Relaxed structures from a DFT study of the aqueous cleavage of the Si-C bond of Si(OH)3-CH2SiH3 (a cluster model of SiC or SiCO) by HF; 3 further explicit waters

They can include metastable forms and fragments. Learned potentials proposed many of the starting structures.

The reactants' complex (1 C, 1 F, 15 H, 6 O and 2 Si atoms, singlet), relaxed in B3LYP-D4 in a continuum of water:
25
pbc="F F F"
O 0.937 0.121 -1.095
Si 0.902 -0.099 0.522
O -0.405 -1.114 0.786
O 0.681 1.288 1.362
C 2.472 -0.899 1.07
Si 3.026 -2.434 0.148
F -3.013 1.359 -0.913
O -2.644 -0.965 -0.646
O -1.725 2.506 1.25
O -0.678 1.941 -2.254
H 0.336 0.784 -1.53
H -0.617 -1.352 1.702
H -0.197 1.751 1.31
H 3.284 -0.152 1.01
H 2.365 -1.164 2.138
H 3.338 -2.122 -1.271
H 4.248 -3.004 0.772
H 1.97 -3.48 0.17
H -2.877 0.302 -0.782
H -3.361 -1.389 -0.147
H -1.817 -1.068 -0.094
H -1.644 3.457 1.078
H -2.23 2.153 0.488
H -0.784 1.784 -3.204
H -1.568 1.794 -1.87

The products' complex (1 C, 1 F, 15 H, 6 O and 2 Si atoms, singlet), relaxed in B3LYP-D4 in a continuum of water:
25
pbc="F F F"
O 2.283 1.875 1.475
Si 0.878 1.068 1.347
O 1.142 -0.525 1.333
O -0.068 1.633 2.528
C 0.871 -1.158 -2.259
Si 2.193 0.145 -2.47
F 0.167 1.452 -0.064
O -2.647 0.989 2.34
O -2.407 -0.004 -0.241
O -0.942 -2.097 0.822
H 3.032 1.6 0.925
H 0.378 -1.149 1.162
H -1.04 1.398 2.514
H 0.426 -1.412 -3.234
H 1.296 -2.077 -1.823
H 3.232 -0.309 -3.436
H 2.885 0.444 -1.188
H 1.622 1.416 -2.99
H -1.728 0.558 -0.65
H -2.892 0.258 2.929
H -2.695 0.612 1.43
H -1.56 -1.45 0.409
H -3.113 -0.087 -0.9
H -1.384 -2.383 1.636
H 0.073 -0.797 -1.595

An intermediate (1 C, 1 F, 15 H, 6 O and 2 Si atoms, singlet), relaxed in B3LYP-D4 in a continuum of water:
25
pbc="F F F"
O 0.225 0.414 1.54
Si -0.085 0.47 -0.036
O 0.85 1.501 -0.841
O -0.37 -0.936 -0.741
C -1.909 1.461 -0.179
Si -3.573 2.441 -0.395
F 0.7 -2.904 0.252
O 3.056 0.352 -1.647
O 3.1 -1.889 -0.117
O 0.096 -1.977 2.609
H 0.145 -0.467 2.029
H 1.718 1.117 -1.197
H 0.045 -1.805 -0.348
H -1.743 1.267 -1.252
H -2.292 0.643 0.449
H -4.523 1.52 -1.048
H -3.273 3.616 -1.237
H -4.016 2.827 0.959
H -1.34 2.271 0.307
H 3.095 -0.503 -1.14
H 3.005 0.094 -2.581
H 2.218 -2.329 0.013
H 3.694 -2.59 -0.426
H 0.366 -2.463 1.78
H 0.812 -2.13 3.245

An intermediate (1 C, 1 F, 15 H, 6 O and 2 Si atoms, singlet), relaxed in B3LYP-D4 in a continuum of water:
25
pbc="F F F"
O -0.222 -0.809 -0.673
Si -0.101 0.694 -1.091
O -1.401 1.623 -1.206
O 1.059 1.199 -2.065
C -0.812 0.553 2.587
Si 0.814 1 1.83
F -2.234 -1.823 0.104
O -3.498 0.635 0.038
O 3.182 -0.291 -2.245
O 2.041 -2.332 -0.848
H -1.34 -1.398 -0.233
H -2.236 1.311 -0.73
H 1.905 0.644 -2.171
H -0.66 0.346 3.659
H -1.236 -0.343 2.111
H 1.8 -0.09 1.709
H 1.424 2.242 2.353
H 0.56 1.432 0.363
H -1.525 1.386 2.49
H -3.579 0.997 0.934
H -3.217 -0.298 0.165
H 2.871 -1.122 -1.796
H 3.377 -0.548 -3.159
H 1.169 -1.87 -0.768
H 1.858 -3.137 -1.357
